Relaxed surfaces of Fe4CoAl2 (R-3m)

Miller indices refer to the conventional cell with roughly a = 4.1 Å, c = 34.8 Å. A slab's termination, or an adsorbate's site, needn't be the most stable one. Unless it was free, the lattice is the bulk crystal's, which may come from another functional.

A (0001) slab (8 Al, 4 Co and 16 Fe atoms, net moment 45.7 μB), relaxed in r2SCAN:
28
Lattice="4.0836 0 0 0 7.0729 0 0 0 25.7417" pbc="T T F"
Fe 0 7.044 7.381
Al 2.042 1.433 7.868
Al 0 4.543 7.936
Co 2.042 6.026 8.58
Co 0 2.268 8.736
Fe 2.042 3.559 9.453
Fe 0 7.052 9.687
Fe 2.042 1.198 10.399
Fe 0 4.688 10.398
Al 0 2.345 11.144
Al 2.042 5.896 11.127
Fe 2.042 3.543 12.02
Fe 0 7.06 12.1
Fe 2.042 1.179 12.871
Fe 0 4.715 12.871
Fe 0 2.371 13.642
Fe 2.042 5.888 13.722
Al 0 0.013 14.598
Al 2.042 3.535 14.615
Fe 2.042 1.159 15.342
Fe 0 4.743 15.344
Fe 0 2.378 16.055
Fe 2.042 5.871 16.289
Co 0 0.09 17.006
Co 2.042 3.404 17.162
Al 0 4.887 17.806
Al 2.042 0.925 17.873
Fe 0 2.386 18.361

A (0001) slab (4 Al, 2 Co and 8 Fe atoms, net moment 22.2 μB), relaxed in r2SCAN with the first 6 atoms held:
14
Lattice="4.0836 0 0 -2.0418 3.5365 0 0 0 24.859" pbc="T T F"
Fe 2.042 1.179 10.42
Al 0 2.358 11.14
Fe 0 0 12.039
Fe 2.042 1.179 12.871
Fe 0 2.358 13.703
Al 0 0 14.602
Fe 0 0 7.224
Al 2.042 1.179 7.985
Co 0 2.358 8.541
Fe 0 0 9.577
Fe 2.042 1.179 15.302
Fe 0 2.358 16.388
Co 0 0 16.94
Al 2.042 1.179 17.743

A (0 1 -1 14) slab (24 Al, 12 Co and 48 Fe atoms, net moment 136.8 μB), relaxed in r2SCAN:
84
Lattice="4.0836 0 0 0 20.1734 0 0 0 24.43" pbc="T T F"
Fe 2.042 2.793 7.029
Al 0 6.967 7.02
Al 0 15.767 7.04
Al 0 1.39 7.088
Fe 2.042 8.458 7.068
Al 0 9.936 7.137
Fe 2.042 14.267 7.13
Fe 2.042 17.275 7.079
Fe 2.042 20.036 7.09
Co 2.042 11.329 7.201
Fe 0 4.222 7.282
Fe 0 12.691 7.287
Fe 0 18.643 7.254
Co 2.042 5.631 7.361
Fe 2.042 1.345 9.138
Fe 0 14.267 9.1
Fe 2.042 15.746 9.112
Fe 0 20.074 9.112
Co 0 2.754 9.181
Al 2.042 4.109 9.225
Fe 0 5.627 9.192
Co 0 8.45 9.164
Fe 2.042 9.875 9.163
Fe 0 11.335 9.22
Al 2.042 12.75 9.168
Fe 0 17.202 9.151
Al 2.042 18.682 9.222
Al 2.042 7.119 9.266
Fe 2.042 14.299 11.146
Fe 2.042 17.143 11.132
Al 0 1.26 11.169
Fe 2.042 2.7 11.208
Co 2.042 5.583 11.217
Fe 0 7.037 11.238
Al 0 9.855 11.185
Fe 2.042 11.33 11.225
Fe 0 12.833 11.169
Al 0 15.758 11.185
Fe 0 18.634 11.192
Co 2.042 20.065 11.202
Al 0 4.17 11.284
Fe 2.042 8.497 11.278
Al 2.042 18.583 13.146
Co 0 2.687 13.228
Fe 2.042 4.119 13.238
Al 2.042 6.995 13.245
Fe 0 11.423 13.205
Al 2.042 12.898 13.245
Fe 0 14.256 13.152
Fe 2.042 15.715 13.192
Co 0 17.17 13.213
Fe 0 20.053 13.222
Al 2.042 1.319 13.261
Fe 0 5.609 13.298
Fe 0 8.454 13.284
Fe 2.042 9.92 13.261
Al 0 4.071 15.208
Fe 2.042 11.417 15.21
Al 0 15.634 15.164
Fe 2.042 17.126 15.238
Al 0 18.644 15.205
Co 2.042 19.999 15.249
Fe 0 1.234 15.292
Fe 2.042 2.679 15.318
Fe 2.042 5.551 15.279
Fe 0 7.007 15.318
Fe 2.042 8.485 15.33
Al 0 10.003 15.262
Fe 0 12.878 15.267
Co 2.042 14.303 15.266
Fe 2.042 10.062 17.143
Co 0 17.122 17.069
Fe 2.042 18.53 17.148
Fe 2.042 4.109 17.176
Co 0 11.424 17.229
Al 2.042 1.189 17.342
Fe 0 2.717 17.34
Fe 0 8.486 17.3
Al 2.042 12.816 17.293
Fe 0 5.478 17.351
Al 2.042 6.985 17.39
Fe 0 14.295 17.362
Al 2.042 15.786 17.41
Fe 0 19.959 17.401

A (11-20) slab (24 Al, 12 Co and 48 Fe atoms, net moment 136.7 μB), relaxed in r2SCAN:
84
Lattice="7.0729 0 0 2.3576 11.6017 0 0 0 24.3489" pbc="T T F"
Fe 0 0 7.001
Al 4.705 0.868 6.965
Fe 4.767 3.367 7.007
Al 2.331 4.066 6.978
Al 7.1 7.536 6.978
Fe 4.663 8.234 7.007
Al 4.725 10.734 6.965
Fe 7.02 4.978 7.061
Fe 2.411 6.624 7.061
Co 2.345 1.613 7.233
Fe 7.097 2.478 7.231
Fe 4.715 5.801 7.201
Fe 2.334 9.124 7.231
Co 7.085 9.989 7.233
Fe 3.536 0 9.044
Co 5.882 1.632 9.118
Fe 3.571 2.479 9.132
Fe 1.203 3.331 9.113
Al 5.901 4.097 9.148
Fe 3.525 4.953 9.09
Fe 1.179 5.801 9.102
Fe 5.905 6.649 9.09
Al 3.53 7.504 9.148
Fe 8.227 8.271 9.113
Fe 5.86 9.123 9.132
Co 3.549 9.97 9.118
Al 1.151 0.834 9.16
Al 8.279 10.767 9.16
Al 4.705 0.871 11.148
Al 2.385 4.075 11.139
Fe 4.715 5.801 11.137
Al 7.046 7.527 11.139
Al 4.725 10.731 11.148
Fe 0 0 11.188
Co 2.361 1.618 11.161
Fe 7.083 2.461 11.162
Fe 4.734 3.345 11.172
Fe 7.098 4.968 11.164
Fe 2.332 6.634 11.164
Fe 4.697 8.256 11.172
Fe 2.347 9.14 11.162
Co 7.069 9.984 11.161
Fe 3.536 0 13.161
Al 1.169 0.871 13.201
Co 5.898 1.618 13.188
Fe 3.547 2.461 13.187
Fe 1.197 3.345 13.177
Al 5.921 4.075 13.21
Fe 3.562 4.968 13.185
Fe 1.179 5.801 13.212
Fe 5.869 6.634 13.185
Al 3.509 7.527 13.21
Fe 8.233 8.256 13.177
Fe 5.884 9.14 13.187
Co 3.533 9.984 13.188
Al 8.262 10.731 13.201
Al 4.688 0.834 15.189
Co 2.346 1.632 15.231
Fe 7.107 2.479 15.217
Fe 4.74 3.331 15.236
Al 2.364 4.097 15.201
Fe 4.715 5.801 15.247
Al 7.066 7.504 15.201
Fe 4.691 8.271 15.236
Fe 2.323 9.123 15.217
Co 7.085 9.97 15.231
Al 4.743 10.767 15.189
Fe 0 0 15.305
Fe 7.062 4.953 15.259
Fe 2.369 6.649 15.259
Co 5.882 1.613 17.116
Fe 3.561 2.478 17.118
Fe 1.179 5.801 17.148
Fe 5.87 9.124 17.118
Co 3.549 9.989 17.116
Fe 3.536 0 17.348
Fe 1.231 3.367 17.342
Fe 3.483 4.978 17.288
Fe 5.947 6.624 17.288
Fe 8.2 8.234 17.342
Al 1.169 0.868 17.384
Al 5.867 4.066 17.37
Al 3.563 7.536 17.37
Al 8.262 10.734 17.384

A (10-11) slab (24 Al, 12 Co and 48 Fe atoms, net moment 138.4 μB), relaxed in r2SCAN:
84
Lattice="4.0836 0 0 0 23.3229 0 0 0 24.695" pbc="T T F"
Fe 0 2.372 7.216
Fe 2.042 6.77 7.436
Fe 2.042 9.183 7.396
Fe 0 21.008 7.605
Fe 0 18.56 7.677
Al 2.042 4.184 7.848
Al 0 15.983 7.811
Al 0 10.843 8.184
Co 2.042 1.825 8.349
Co 0 13.523 8.276
Fe 0 8.335 8.38
Al 2.042 22.672 8.353
Fe 2.042 20.118 8.56
Fe 0 5.929 8.795
Fe 2.042 17.627 8.876
Fe 2.042 15.079 8.958
Al 2.042 12.576 9.093
Fe 0 3.529 9.232
Al 0 1.026 9.429
Co 2.042 10.168 9.47
Al 2.042 7.749 9.746
Co 0 21.937 9.73
Al 0 19.523 9.939
Fe 2.042 5.238 10.117
Fe 0 16.999 10.075
Fe 0 12.087 10.345
Fe 0 14.553 10.353
Fe 2.042 2.812 10.557
Fe 2.042 0.345 10.71
Fe 0 9.549 10.729
Fe 2.042 21.216 10.944
Fe 0 7.048 10.997
Fe 2.042 18.735 11.126
Al 2.042 16.194 11.284
Al 0 4.548 11.48
Co 2.042 13.751 11.504
Co 0 2.085 11.742
Al 2.042 11.284 11.667
Fe 2.042 8.808 11.954
Al 0 22.951 12.011
Fe 0 20.476 12.153
Fe 2.042 6.367 12.348
Fe 0 18.028 12.348
Fe 0 15.581 12.542
Fe 2.042 3.926 12.741
Al 0 13.106 12.684
Al 2.042 1.45 13.028
Co 0 10.649 12.953
Al 0 8.186 13.215
Co 2.042 22.306 13.191
Al 2.042 19.863 13.411
Fe 2.042 17.322 13.569
Fe 0 5.686 13.698
Fe 2.042 14.841 13.751
Fe 0 3.185 13.966
Fe 2.042 12.389 13.985
Fe 2.042 9.922 14.138
Fe 0 0.647 14.35
Fe 0 21.504 14.342
Fe 2.042 7.496 14.578
Fe 0 19.058 14.62
Al 0 16.534 14.756
Al 2.042 4.985 14.949
Co 0 14.12 14.965
Co 2.042 2.565 15.225
Al 0 11.708 15.266
Fe 0 9.205 15.463
Al 2.042 0.158 15.602
Fe 2.042 20.978 15.737
Fe 2.042 18.429 15.819
Fe 0 6.805 15.9
Fe 2.042 15.939 16.135
Fe 0 4.399 16.315
Co 2.042 10.909 16.346
Al 2.042 13.385 16.342
Co 0 22.534 16.419
Al 0 1.891 16.511
Al 2.042 8.55 16.847
Al 0 20.074 16.884
Fe 0 17.497 17.019
Fe 0 15.049 17.09
Fe 2.042 3.551 17.299
Fe 2.042 5.964 17.259
Fe 0 10.362 17.479

A (0 1 -1 11) slab (20 Al, 10 Co and 40 Fe atoms, net moment 114.1 μB), relaxed in r2SCAN with the first 26 atoms held:
70
Lattice="4.0836 0 0 2.0418 17.3995 0 0 0 25.6808" pbc="T T F"
Fe 4.084 13.238 10.724
Al 2.042 11.88 10.973
Fe 4.084 10.401 11.089
Fe 2.042 8.968 11.255
Fe 4.084 7.535 11.421
Al 2.042 6.057 11.537
Fe 4.084 4.698 11.786
Fe 2.042 3.234 11.918
Co 4.084 1.774 12.054
Al 2.042 0.418 12.306
Fe 2.042 16.35 12.434
Al 4.084 14.883 12.562
Co 2.042 13.527 12.814
Fe 4.084 12.067 12.95
Fe 2.042 10.603 13.082
Al 4.084 9.244 13.331
Fe 2.042 7.766 13.447
Fe 4.084 6.333 13.613
Fe 2.042 4.9 13.779
Al 4.084 3.421 13.895
Fe 2.042 2.063 14.144
Fe 4.084 0.599 14.276
Co 4.084 16.538 14.412
Al 2.042 15.182 14.664
Fe 4.084 13.715 14.792
Al 2.042 12.248 14.92
Fe 4.084 10.06 7.198
Fe 2.042 8.309 7.323
Al 2.042 5.642 7.504
Co 4.084 7.032 7.499
Fe 4.084 4.162 7.645
Al 2.042 2.673 7.757
Co 4.084 1.367 8.238
Fe 2.042 15.855 8.298
Fe 4.084 17.336 8.35
Al 4.084 14.47 8.535
Fe 2.042 12.97 8.65
Fe 2.042 10.274 8.774
Fe 4.084 11.646 9.015
Al 4.084 8.72 9.259
Fe 2.042 7.289 9.422
Fe 4.084 5.83 9.571
Co 2.042 4.4 9.7
Al 4.084 3.076 9.961
Fe 2.042 1.584 10.054
Al 4.084 0.075 10.266
Co 4.084 16.115 10.421
Fe 2.042 14.685 10.561
Co 4.084 10.895 15.165
Fe 2.042 9.461 15.316
Fe 4.084 8.003 15.439
Al 2.042 6.601 15.643
Fe 4.084 5.122 15.819
Fe 2.042 3.702 15.989
Fe 4.084 2.26 16.116
Al 2.042 0.768 16.221
Fe 2.042 16.809 16.459
Co 2.042 13.885 16.694
Fe 4.084 15.343 16.684
Al 4.084 12.658 17.134
Fe 2.042 11.141 17.227
Al 4.084 9.645 17.347
Co 2.042 8.248 17.428
Fe 4.084 6.867 17.494
Fe 2.042 5.367 17.862
Al 4.084 3.908 18.065
Fe 4.084 1.03 18.159
Fe 2.042 2.408 18.169
Al 2.042 15.471 18.477
Fe 4.084 17.099 18.53

A (11-23) slab (24 Al, 12 Co and 48 Fe atoms, net moment 137.3 μB), relaxed in r2SCAN with the first 32 atoms held:
84
Lattice="7.0729 0 0 -1.1788 11.78 0 0 0 26.0611" pbc="T T F"
Al 5.894 2.946 10.792
Fe 3.536 3.832 10.948
Fe 1.179 4.651 11.092
Fe 5.894 5.471 11.236
Al 3.536 6.356 11.392
Fe 1.179 7.066 11.517
Fe 5.894 7.93 11.669
Co 3.536 8.789 11.82
Al 1.179 9.495 11.944
Fe 5.894 10.364 12.097
Al 3.536 11.234 12.25
Co 2.358 0.16 12.374
Fe 0 1.019 12.526
Fe 4.715 1.883 12.678
Al 2.358 2.592 12.803
Fe 0 3.478 12.958
Fe 4.715 4.297 13.103
Fe 2.358 5.117 13.247
Al 0 6.003 13.403
Fe 4.715 6.712 13.527
Fe 2.358 7.576 13.68
Co 0 8.435 13.831
Al 4.715 9.141 13.955
Fe 2.358 10.011 14.108
Al 0 10.88 14.261
Co 4.715 11.586 14.385
Fe 3.536 0.665 14.536
Fe 1.179 1.529 14.689
Al 5.894 2.239 14.813
Fe 3.536 3.124 14.969
Fe 1.179 3.944 15.114
Fe 5.894 4.763 15.258
Fe 1.27 5.409 7.248
Fe 6.045 6.057 7.223
Al 3.601 6.98 7.357
Fe 1.222 7.76 7.468
Fe 5.921 8.518 7.78
Al 1.25 10.23 7.791
Co 3.599 9.402 7.928
Fe 5.927 10.994 7.965
Al 4.763 0.141 8.113
Co 2.41 0.851 8.505
Fe 4.777 2.63 8.543
Fe 0.045 1.646 8.618
Al 2.308 3.325 8.702
Fe -0.125 4.151 8.818
Fe 4.689 5.034 9.126
Fe 2.373 5.815 9.253
Al 0.017 6.664 9.419
Fe 4.719 7.437 9.524
Fe 2.353 8.271 9.673
Co 0.031 9.107 9.788
Al 4.753 9.883 9.955
Fe 2.37 10.732 10.023
Al -0.005 11.532 10.236
Co 5.898 0.526 10.367
Fe 3.583 1.383 10.523
Fe 1.202 2.208 10.652
Al 3.512 5.621 15.419
Fe 1.143 6.384 15.546
Fe 5.837 7.222 15.692
Co 3.515 8.041 15.824
Al 1.177 8.848 15.938
Fe 5.89 9.646 16.22
Al 3.483 10.487 16.223
Co 1.139 11.279 16.404
Fe -0.018 0.363 16.532
Fe 4.692 1.16 16.653
Al 2.35 1.916 16.713
Fe 0.036 2.844 17.12
Fe 4.682 3.58 17.088
Fe 2.344 4.412 17.355
Al -0.027 5.379 17.51
Fe 2.267 6.961 17.572
Fe 4.591 5.974 17.676
Co -0.103 7.879 17.717
Al 4.583 8.476 18.076
Fe 2.254 9.414 18.223
Co 4.603 11.013 18.284
Fe 3.441 0.121 18.425
Al -0.077 10.344 18.439
Fe 1.046 1.096 18.655
Al 5.634 1.644 18.841
Fe 3.188 2.601 18.903

A (10-17) slab (16 Al, 8 Co and 32 Fe atoms, net moment 92.8 μB), relaxed in r2SCAN with the first 28 atoms held:
56
Lattice="4.0836 0 0 -2.0418 14.237 0 0 0 24.303" pbc="T T F"
Fe 2.042 2 9.987
Fe 0 4.038 9.984
Fe 2.042 6.041 10.006
Co 0 8.151 9.952
Fe 2.042 10.138 9.986
Co 0 12.124 10.019
Fe 2.042 14.234 9.965
Fe 2.042 4.044 11.426
Al 0 6.138 11.384
Fe 2.042 8.123 11.418
Al 2.042 12.223 11.395
Fe 0 14.201 11.435
Al 0 1.95 11.469
Al 0 10.101 11.458
Fe 2.042 2.046 12.847
Co 2.042 10.201 12.834
Fe 0 4.049 12.869
Fe 2.042 6.088 12.866
Fe 0 8.091 12.888
Fe 0 12.187 12.867
Co 2.042 14.174 12.901
Al 2.042 0.036 14.277
Fe 0 2.014 14.317
Fe 0 6.094 14.308
Al 2.042 8.188 14.265
Fe 0 10.173 14.3
Al 2.042 12.151 14.34
Al 2.042 4 14.351
Fe 0 7.717 6.928
Fe 2.042 1.892 7.047
Fe 0 4.207 7.016
Fe 0 12.129 7.02
Co 2.042 6.023 7.12
Co 2.042 10.51 7.124
Fe 2.042 14.22 7.065
Fe 0 2.019 8.522
Al 2.042 4.028 8.535
Al 2.042 8.086 8.51
Al 0 10.078 8.46
Fe 0 6.059 8.601
Fe 2.042 12.238 8.635
Al 0 14.115 8.611
Fe 0 8.139 15.746
Co 2.042 2.024 15.786
Fe 0 4.066 15.772
Fe 2.042 6.109 15.752
Fe 2.042 10.135 15.791
Co 0 12.185 15.766
Fe 2.042 14.201 15.798
Fe 2.042 12.193 17.033
Al 0 2.028 17.075
Fe 2.042 4.071 17.055
Al 0 6.094 17.132
Fe 2.042 8.125 17.057
Al 0 10.186 17.125
Al 0 14.198 17.095

A (01-18) slab (16 Al, 8 Co and 32 Fe atoms, net moment 91.1 μB), relaxed in r2SCAN:
56
Lattice="4.0836 0 0 0 14.9511 0 0 0 25.465" pbc="T T F"
Fe 0 11.716 7.227
Fe 2.042 9.999 7.613
Al 0 1.459 7.998
Co 0 8.772 8.005
Fe 2.042 14.805 8.116
Al 2.042 7.39 8.191
Fe 0 5.952 8.615
Fe 2.042 12.17 8.714
Al 2.042 4.468 8.814
Fe 0 13.615 8.755
Co 0 3.343 9.517
Al 0 10.725 9.499
Fe 2.042 1.864 9.678
Fe 2.042 9.319 9.841
Fe 0 0.521 10.226
Fe 0 7.91 10.236
Co 2.042 6.489 10.54
Al 2.042 14.092 10.554
Fe 0 12.722 11.007
Al 0 5.217 11.066
Fe 2.042 3.74 11.236
Fe 2.042 11.301 11.329
Al 0 2.387 11.792
Fe 0 9.859 11.824
Co 2.042 1.067 12.119
Al 2.042 8.397 12.107
Fe 0 7.116 12.608
Fe 0 14.652 12.564
Fe 2.042 5.664 12.901
Fe 2.042 13.2 12.857
Co 0 4.298 13.346
Al 0 11.919 13.358
Fe 2.042 10.457 13.641
Al 2.042 2.978 13.673
Fe 0 9.015 14.135
Fe 0 1.625 14.229
Al 2.042 0.148 14.399
Fe 2.042 7.594 14.458
Al 0 6.224 14.911
Co 0 13.827 14.925
Fe 2.042 4.844 15.239
Fe 2.042 12.406 15.229
Fe 0 10.997 15.624
Fe 0 3.501 15.787
Co 2.042 2.022 15.948
Al 2.042 9.591 15.966
Al 0 0.897 16.651
Fe 2.042 6.701 16.71
Fe 0 8.146 16.751
Fe 2.042 14.364 16.85
Fe 0 5.511 17.349
Al 0 12.926 17.274
Al 2.042 3.906 17.467
Co 2.042 11.544 17.459
Fe 0 10.317 17.852
Fe 2.042 8.6 18.238
